Relaxed structures: amorphous Ge50As12Ag5S33

A learned potential made each cell by melting and quenching, and DFT then relaxed it at 0 K.

A cell of the glass, with its volume free (Ag5As11Ge48S32), relaxed in r2SCAN+rVV10:
96
Lattice="13.2369 0 0 0 13.2369 0 0 0 13.2369" pbc="T T T"
Ge 8.074 8.531 0.015
As 9.411 13.141 0.441
S 4.69 2.139 0.523
S 11.571 3.307 0.513
Ge 3.679 11.585 0.508
Ag 7.221 1.628 0.578
Ag 4.91 7.332 0.574
S 11.242 9.796 0.807
S 0.582 7.09 1.118
As 5.62 10.214 1.211
Ge 0.057 10.513 1.409
S 8.26 3.862 1.571
As 0.045 12.903 2.053
As 4.935 5.402 2.252
Ge 10.884 0.283 2.37
Ge 1.472 8.755 2.421
Ge 3.395 2.011 2.568
As 11.695 2.664 2.673
Ag 3.978 8.851 2.742
As 3.341 12.708 2.701
S 7.039 0.281 2.84
S 10.654 6.306 2.772
Ag 6.505 7.496 2.938
Ge 6.616 3.955 3.116
S 8.4 9.367 3.071
Ge 5.583 11.76 3.076
Ge 9.822 4.254 3.271
Ge 5.669 1.799 3.879
Ge 9.771 7.8 4.222
Ge 1.259 12.551 4.242
Ge 9.611 12.736 4.345
Ge 3.924 5.583 4.437
S 1.681 5.446 4.541
S 0.436 8.754 4.505
S 1.458 1.576 4.739
Ge 8.186 10.717 4.901
Ge 7.989 4.693 4.964
S 4.102 7.753 5.109
S 6.018 11.134 5.201
S 7.952 6.893 5.352
S 9.074 1.433 5.496
S 11.578 12.588 5.519
Ge 1.828 7.419 5.696
Ge 11.064 9.334 5.803
Ge 6.832 1.647 6.115
Ge 0.734 10.825 6.234
Ge 4.549 4.021 6.337
Ge 2.812 2.121 6.488
S 12.199 2.933 6.749
S 8.897 9.878 6.781
S 2.881 10.33 6.963
S 3.831 0.208 7.103
Ge 10.952 0.833 7.073
As 6.99 3.907 7.068
S 11.589 7.551 7.246
Ag 9.449 6.153 7.428
S 1.378 5.087 7.929
Ge 3.606 5.5 8.041
Ge 2.218 8.426 7.978
Ge 5.875 0.602 8.107
Ge 0.835 2.222 8.085
Ge 10.607 4.023 8.096
S 0.546 13.131 8.079
Ge 4.544 7.665 8.782
Ge 11.596 9.345 8.817
S 8.083 7.526 9.091
Ge 9.71 1.738 9.211
S 8.866 12.818 9.218
Ge 2.481 12.636 9.355
Ge 6.756 11.952 9.568
Ge 0.493 6.011 9.805
Ge 0.511 8.483 9.776
Ge 5.599 2.233 10.05
As 11.72 4.703 10.267
S 4.11 5.528 10.308
Ge 0.009 2.832 10.355
Ge 9.828 8.335 10.394
Ge 12.269 11.868 10.429
Ge 3.188 1.611 10.518
As 11.616 1.048 10.625
Ge 7.503 6.238 10.935
S 8.919 2.994 11.192
As 2.404 8.92 11.306
S 6.368 0.351 11.415
Ge 2.136 5.308 11.499
S 8.858 10.175 11.546
S 0.969 12.578 11.594
Ge 6.74 3.842 11.74
S 6.255 7.936 11.863
As 1.741 2.918 12.059
S 9.484 6.744 12.1
Ge 4.241 0.382 12.401
Ge 10.72 11.316 12.458
Ge 10.354 1.821 12.569
Ge 1.59 10.7 12.727
Ge 2.485 7.148 13.128

A cell of the glass, with its volume free (Ag5As13Ge51S33), relaxed in r2SCAN+rVV10:
102
Lattice="13.3243 0 0 0 13.3243 0 0 0 13.3243" pbc="T T T"
Ge 1.638 12.015 0.196
Ge 4.789 0.065 0.358
S 5.586 8.958 0.429
S 9.678 11.688 0.41
S 2.25 2.75 0.639
S 11.547 6.057 0.561
Ge 4.685 5.246 0.756
Ge 0.126 1.587 0.855
Ge 10.802 4.018 1.18
Ag 1.705 7.731 1.178
S 2.649 10.288 1.199
Ge 7.697 2.273 1.274
Ge 2.293 5.071 1.282
Ge 3.865 1.727 1.939
Ge 5.63 7.194 1.894
As 5.571 11.648 1.935
As 11.861 9.169 2.001
As 5.616 3.442 2.127
Ge 9.44 8.648 2.086
S 0.965 13.17 2.058
S 12.457 2.947 2.329
Ge 12.652 6.816 2.485
As 7.143 0.148 2.568
Ge 9.073 12.017 2.558
Ag 7.884 6.698 2.812
S 9.376 4.504 2.884
Ge 3.479 7.432 3.296
S 8.363 10.109 3.429
S 2.874 5.13 3.61
Ge 10.366 6.504 3.638
S 10.674 13.07 3.682
Ge 12.746 10.596 3.96
Ge 4.285 11.856 4.107
Ge 1.437 8.839 4.212
As 3.31 0.877 4.284
Ge 5.16 4.48 4.509
Ge 7.12 0.409 4.994
S 11.4 9.116 5.215
Ge 7.048 7.034 5.292
As 5.243 1.947 5.388
S 11.295 3.87 5.474
As 4.594 8.134 5.539
As 2.996 10.245 5.526
S 6.007 11.848 5.578
Ge 9.625 0.341 5.72
As 0.869 7.023 5.888
Ge 10.044 5.696 5.96
S 0.14 12.761 6.301
S 7.976 4.821 6.431
Ge 1.668 1.154 6.531
S 9.037 11.595 6.512
S 7.97 8.568 6.601
S 3.492 4.413 6.69
Ge 3.066 6.64 6.853
Ge 11.91 2.937 7.367
Ge 11.488 9.24 7.467
Ge 5.915 9.253 7.529
Ge 11.895 0.371 7.601
Ge 4.945 1.417 7.874
Ge 0.434 8.359 7.899
Ge 10.675 6.928 7.969
Ge 10.62 11.532 8.076
S 0.321 4.291 8.183
As 3.038 13.281 8.227
Ge 3.833 10.842 8.348
Ge 4.779 3.876 8.604
S 6.886 0.59 8.729
Ge 8.062 4.653 8.784
S 10.327 3.338 9.02
Ge 7.196 11.557 8.963
Ge 12.725 6.265 9.214
Ge 3.423 7.25 9.197
S 5.65 7.646 9.186
As 2.103 9.332 9.393
S 9.024 6.621 9.456
Ag 9.468 1.098 9.651
Ge 0.859 2.767 9.906
Ge 12.799 0.58 9.98
S 9.364 11.937 9.979
S 0.243 11.774 10.078
S 3.046 3.361 10.262
Ge 11.184 4.899 10.859
Ge 4.073 10.958 11.001
Ge 2.845 5.621 11.1
Ge 6.495 3.546 11.212
S 6.393 11.123 11.339
S 13.053 3.626 11.67
Ge 6.914 8.787 11.727
S 10.463 8.799 11.728
S 5.075 5.498 11.859
As 3.153 13.115 11.932
S 0.584 8.286 12.147
Ge 12.891 11.736 12.27
Ge 11.873 0.669 12.368
Ge 9.681 3.3 12.368
Ag 9.234 0.636 12.505
As 6.647 1.233 12.582
S 7.935 4.728 12.637
Ag 0.689 5.801 12.621
Ge 3.448 8.974 12.677
Ge 12.224 9.487 12.891
Ge 8.864 9.541 13.141

A cell of the glass, with its volume free (Ag5As11Ge49S33), relaxed in r2SCAN+rVV10:
98
Lattice="13.1269 0 0 0 13.1269 0 0 0 13.1269" pbc="T T T"
S 8.161 3.661 0.015
Ag 10.481 4.698 0.089
Ge 1.453 8.436 0.11
Ge 8.78 0.04 0.264
Ge 8.189 7.408 0.313
S 0.925 12.103 0.263
Ge 5.527 9.864 0.362
Ge 12.177 10.868 0.825
Ge 6.735 5.218 0.92
S 13.119 6.77 0.984
Ge 0.907 0.991 1.279
Ge 4.396 7.765 1.351
Ge 7.047 11.574 1.434
Ge 4.665 1.539 1.536
S 10.827 12.659 1.601
Ge 12.528 3.025 1.731
S 9.469 8.786 1.838
S 2.565 9.273 1.867
S 10.078 5.358 2.622
S 1.443 3.958 2.685
As 2.675 0.932 3.036
Ge 7.952 10.021 3.052
As 5.702 12.884 3.053
Ge 10.945 7.421 3.345
Ge 7.087 4.721 3.383
Ge 0.405 6.015 3.375
S 12.597 10.269 3.368
S 4.938 3.979 3.601
As 6.259 8.296 3.552
S 8.067 2.596 3.831
Ge 11.367 12.239 3.842
Ge 11.607 4.098 3.946
As 2.756 6.837 3.875
Ge 3.528 11.851 4.091
Ge 1.249 2.454 4.478
Ge 1.371 10.501 4.65
As 9.341 11.06 4.788
Ge 6.315 1.33 4.939
Ge 7.444 6.657 4.972
Ge 4.617 9.586 4.964
Ge 3.8 5.059 5.25
Ag 12.526 0.908 5.3
S 9.606 7.319 5.361
Ge 9.643 3.226 5.467
As 2.446 8.491 5.636
Ge 8.232 12.968 5.879
S 2.517 3.417 6.146
Ge 1.012 12.341 6.34
S 10.084 1.171 6.417
S 3.372 12.412 6.397
Ag 4.261 1.661 6.67
Ge 10.137 9.363 6.682
S 8.458 4.317 7.058
As 5.67 9.123 7.169
As 6.627 6.891 7.272
As 4.872 5.221 7.478
S 12.081 5.087 7.612
Ge 7.959 9.688 7.992
Ge 12.745 7.375 8.131
S 7.866 11.991 8.07
S 6.388 1.706 8.222
S 0.476 2.018 8.232
As 3.19 6.786 8.287
Ge 0.286 11.747 8.681
S 11.16 11.683 8.738
Ag 8.909 1.912 8.823
Ge 10.035 4.442 8.946
Ge 5.681 12.674 8.934
S 10.688 8.216 8.972
Ge 0.157 3.989 9.245
Ge 4.522 8.669 9.441
S 1.459 9.999 9.566
S 3.644 2.513 9.809
Ge 7.062 8.062 9.935
Ge 0.549 0.634 10.027
Ge 2.075 5.409 9.988
Ge 9.282 6.726 9.957
Ge 10.243 0.25 10.155
Ge 5.858 2.413 10.407
S 0.199 6.855 10.418
Ge 7.735 4.07 10.855
S 6.048 5.64 11.05
Ge 2.691 0.977 11.156
Ge 11.704 3.674 11.163
Ge 0.094 9.131 11.16
S 6.307 0.312 11.273
As 11.976 1.273 11.64
S 9.316 11.765 11.58
Ag 10.91 9.917 11.727
S 4.161 10.826 11.991
S 10.046 7.094 12.13
S 7.354 9.131 12.149
S 3.259 7.438 12.236
Ge 2.714 5.164 12.377
Ge 4.992 4.089 12.576
Ge 4.389 12.992 12.565
S 2.058 2.301 12.901
Ge 0.282 4.619 12.931

A cell of the glass, with its volume free (Ag5As13Ge51S33), relaxed in r2SCAN+rVV10:
102
Lattice="13.4477 0 0 0 13.4477 0 0 0 13.4477" pbc="T T T"
S 11.394 3.955 0.134
S 9.807 9.357 0.195
As 1.551 0.297 0.291
Ag 4.79 6.908 0.276
As 7.515 6.279 0.352
Ge 12.594 0.517 0.455
S 11.669 11.907 0.912
As 7.546 2.972 1.155
S 1.341 3.922 1.24
S 2.61 10.291 1.2
Ge 0.852 6.111 1.329
Ge 11.55 2.355 1.839
Ge 3.055 6.909 2.052
Ge 3.5 1.861 2.321
Ge 6.277 6.801 2.298
As 10.076 6.809 2.318
Ge 1.767 12.238 2.288
Ge 10.107 12.885 2.525
Ge 7.129 0.878 2.627
S 3.972 12.935 2.602
Ge 9.331 3.242 2.726
Ge 12.578 6.828 2.936
Ge 0.177 3.106 2.979
Ge 2.419 9.014 3.055
S 7.164 10.909 3.259
Ge 7.056 8.707 3.53
As 0.05 9.084 3.722
Ge 9.419 10.722 3.727
S 1.592 1.583 3.762
S 3.387 5.36 3.758
S 9.583 5.201 3.856
S 11.77 0.027 4.029
S 5.364 1.924 4.038
As 9.395 8.251 4.269
S 8.577 1.903 4.395
Ag 0.411 11.888 4.455
As 13.147 4.961 4.553
Ge 5.536 5.861 4.581
Ge 3.895 10.058 4.838
Ge 5.089 12.851 4.761
S 5.517 8.309 5.216
Ge 10.699 1.56 5.521
Ge 0.892 7.702 5.549
Ag 6.34 3.508 5.671
Ge 1.951 5.376 5.685
S 9.786 11.011 6.083
S 2.62 9.032 6.545
As 3.782 0.562 6.666
Ge 2.09 2.524 6.685
S 12.409 7.564 6.705
S 13.372 1.55 6.849
S 0.044 11.373 6.959
Ge 9.62 13.196 7.012
Ge 12.445 5.316 7.061
Ge 7.755 10.28 7.182
Ge 6.07 1.514 7.596
As 7.464 4.795 7.564
Ge 8.027 7.337 7.554
S 7.37 12.961 7.554
S 4.046 6.445 7.749
Ge 1.798 10.448 8.106
Ge 13.138 13.277 8.259
Ge 3.236 12.411 8.376
Ge 10.567 4.786 8.738
Ge 0.824 5.056 8.826
Ge 5.449 5.106 8.864
S 10.025 7.054 8.885
Ge 10.826 12.865 9.136
As 1.831 2.859 9.182
Ge 8.68 3.14 9.198
Ge 2.52 6.728 9.43
As 8.835 10.281 9.543
S 4.897 9.509 9.689
S 1.547 13.267 9.723
Ge 4.134 3.243 9.845
S 5.527 1.46 9.884
S 12.856 8.185 9.891
Ge 7.997 7.99 10.019
Ge 4.959 11.756 10.032
Ge 1.541 8.93 10.117
Ge 11.279 10.632 10.195
As 12.377 4.837 10.407
S 5.807 6.295 10.722
Ge 9.848 1.053 10.833
Ge 7.314 11.611 10.982
S 8.479 4.322 11.217
Ge 3.657 6.08 11.614
S 12.149 0.923 11.704
Ge 11.988 7.013 11.73
Ge 1.407 11.877 11.928
S 3.793 3.745 12.023
Ge 4.394 9.405 11.983
Ge 13.242 3.109 12.076
S 3.852 11.864 12.052
Ge 10.284 11.305 12.486
As 8.513 13.095 12.484
Ag 6.182 4.188 12.646
Ge 8.097 8.335 12.572
Ge 9.379 2.798 12.703
S 0.754 6.788 12.651
Ag 1.596 9.204 12.672
S 6.642 10.152 12.727

A cell of the glass, with its volume free (Ag5As11Ge49S33), relaxed in r2SCAN+rVV10:
98
Lattice="13.1068 0 0 0 13.1068 0 0 0 13.1068" pbc="T T T"
Ge 5.318 6.178 0.226
Ge 7.686 5.075 0.321
Ge 11.918 5.506 0.537
Ge 9.519 3.164 0.641
Ge 11.847 1.887 0.807
Ge 10.922 8.849 0.792
S 0.095 3.694 1.078
Ge 0.924 6.885 1.06
As 8.148 12.115 1.142
Ge 2.165 10.432 1.211
Ge 3.093 5.613 1.261
S 8.633 8.669 1.69
S 11.584 10.821 1.898
S 4.609 12.276 1.919
As 5.786 2.712 2.142
Ge 8.697 6.403 2.202
Ge 6.485 0.362 2.394
S 3.608 8.952 2.435
Ge 3.249 2.493 2.553
Ge 8.986 2.608 3.048
Ge 11.075 6.023 2.969
Ge 9.641 11.602 3.025
S 12.518 1.023 3.072
S 0.458 7.625 3.15
Ge 0.48 9.899 3.112
S 3.217 4.723 3.307
Ge 4.845 10.536 3.305
As 6.938 5.871 3.817
Ge 10.376 0.672 3.905
S 10.687 3.898 3.97
Ge 9.166 9.319 3.998
Ge 2.055 12.566 4.195
Ge 0.312 2.946 4.251
As 6.87 3.395 4.256
As 6.687 9.389 4.429
S 7.149 0.051 4.53
S 2.596 1.707 4.802
S 11.335 6.737 5.16
Ge 5.379 7.245 5.181
S 3.879 11.409 5.232
Ge 0.118 9.799 5.64
Ge 9.941 5.074 5.863
S 10.586 0.723 6.101
As 2.318 8.585 6.075
S 0.604 12.073 6.134
Ag 4.203 3.023 6.213
Ge 5.499 12.99 6.211
Ag 7.601 5.875 6.328
Ge 12.39 2.075 6.493
Ge 6.616 10.757 6.491
S 8.863 10.824 6.835
Ag 11.602 8.584 7.147
As 3.495 5.301 7.302
As 1.363 6.59 7.272
S 11.335 4.076 7.397
S 6.357 2.503 7.51
Ge 5.632 9.048 7.934
Ge 3.233 9.845 8.069
Ag 5.634 6.493 8.155
Ge 1.642 11.814 8.166
S 2.545 0.8 8.268
Ge 0.902 2.549 8.541
Ge 7.35 4.431 8.512
S 9.749 7.695 8.668
S 9.577 1.419 8.777
Ge 9.017 9.818 8.799
Ge 9.786 3.654 9.141
Ge 1.859 8.081 9.188
As 3.212 4.041 9.371
Ge 5.86 1.631 9.578
S 12.908 8.998 9.592
S 7.049 12.701 9.696
S 6.94 9.565 9.818
Ge 12.892 11.306 9.877
S 12.671 1.587 10.272
S 12.766 5.257 10.316
Ge 10.386 11.27 10.265
Ge 3.628 0.81 10.436
Ge 9.062 0.277 10.599
Ge 6.397 7.294 10.579
As 6.925 3.438 10.811
S 3.904 11.688 10.774
Ge 1.856 5.38 10.9
Ge 10.596 7.515 10.97
Ge 11.435 3.534 11.163
Ge 4.852 4.696 11.254
Ag 2.967 7.654 11.473
S 8.387 6.452 11.602
Ge 6.032 11.775 11.786
S 9.846 9.748 11.888
S 0.315 11.747 12.02
Ge 0.484 0.895 12.31
S 5.27 8.28 12.38
S 6.141 1.004 12.598
As 2.911 3.839 12.623
Ge 8.431 1.059 12.889
Ge 2.916 1.35 12.872
S 1.182 8.787 12.974

A cell of the glass, with its volume free (Ag5As13Ge51S33), relaxed in r2SCAN+rVV10:
102
Lattice="13.2173 0 0 0 13.2173 0 0 0 13.2173" pbc="T T T"
Ge 13.125 4.536 0.065
S 9.453 9.745 0.066
Ge 7.577 6.804 0.241
S 3.406 5.684 0.259
S 4.612 2.264 0.398
Ge 9 11.933 0.438
Ge 10.975 0.352 0.453
As 7.719 1.519 0.629
Ge 11.552 9.399 0.725
As 2.161 9.76 0.806
Ge 0.544 6.8 0.893
Ge 2.693 12.144 1.013
As 0.862 2.54 1.073
S 11.355 7.185 1.151
Ge 4.696 7.443 1.339
Ge 6.403 3.514 1.364
Ge 3.157 3.582 1.48
Ge 6.428 10.29 1.521
As 9.686 1.803 2.041
Ge 9.504 4.335 1.969
Ge 12.29 12.465 2.323
Ge 6.571 0.358 2.412
Ge 4.732 11.996 2.361
As 6.576 6.373 2.473
S 1.294 12.862 2.632
S 12.049 10.253 2.717
S 8.072 11.777 2.681
Ge 0.815 5.836 3.237
As 0.231 3.37 3.333
Ag 3.304 8.776 3.255
Ge 7.682 8.428 3.389
Ge 4.404 4.324 3.556
Ge 11.19 4.318 3.827
S 2.976 6.161 3.902
S 6.544 1.671 4.265
Ge 9.721 0.967 4.392
S 11.768 13.178 4.432
S 4.07 12.162 4.551
S 5.822 9.165 4.731
Ge 0.879 1.483 5.008
As 3.125 2.863 5.142
S 8.542 6.732 5.109
Ge 12.469 6.049 5.211
S 9.939 3.059 5.291
S 11.732 8.206 5.282
Ge 4.725 0.955 5.435
Ge 6.678 5.379 5.671
Ge 2.21 8.623 5.73
Ag 6.263 11.358 6.096
Ge 8.475 12.674 6.054
Ge 5.523 7.575 6.354
Ge 8.866 8.607 6.537
S 12.88 2.661 6.704
Ge 1.27 6.381 6.708
S 1.159 10.385 6.853
Ge 2.638 4.244 7.176
Ge 10.101 5.373 7.263
Ge 10.325 11.222 7.279
S 3.741 8.382 7.424
S 8.387 1.275 7.519
Ge 11.923 8.923 7.473
S 2.263 0.459 7.781
Ge 4.558 0.725 7.906
S 7.655 5.03 7.888
S 6.94 8.429 7.978
S 11.942 12.764 7.979
Ge 5.921 3.079 8.102
Ag 10.799 1.855 8.2
Ge 1.276 2.491 8.239
S 4.459 4.875 8.324
S 10.059 7.574 8.303
Ge 0.167 7.209 8.787
Ge 5.968 11.661 8.841
Ge 1.621 10.47 9.07
S 10.719 4.244 9.324
Ge 7.452 0.453 9.443
Ge 9.33 11.129 9.634
Ge 7.498 6.81 9.657
Ge 12.762 11.609 9.724
S 6.674 2.416 10.262
Ge 12.02 5.869 10.364
S 11.197 10.068 10.372
As 3.608 11.352 10.371
Ge 0.328 2.303 10.525
S 5.112 6.905 10.549
Ge 1.36 8.507 10.521
S 9.335 0.012 10.675
As 7.189 10.228 10.662
Ag 8.782 3.739 10.943
S 0.7 4.597 11.088
S 2.469 1.827 11.304
Ag 11.136 1.844 11.446
Ge 4.628 4.726 11.56
Ge 3.356 9.285 11.872
Ge 2.312 12.912 11.905
As 13.178 12.285 12.015
Ge 10.28 6.515 12.254
As 5.623 8.31 12.318
Ge 0.246 9.822 12.417
S 6.871 4.767 12.526
As 6.773 11.804 12.565
As 10.695 4.131 12.948
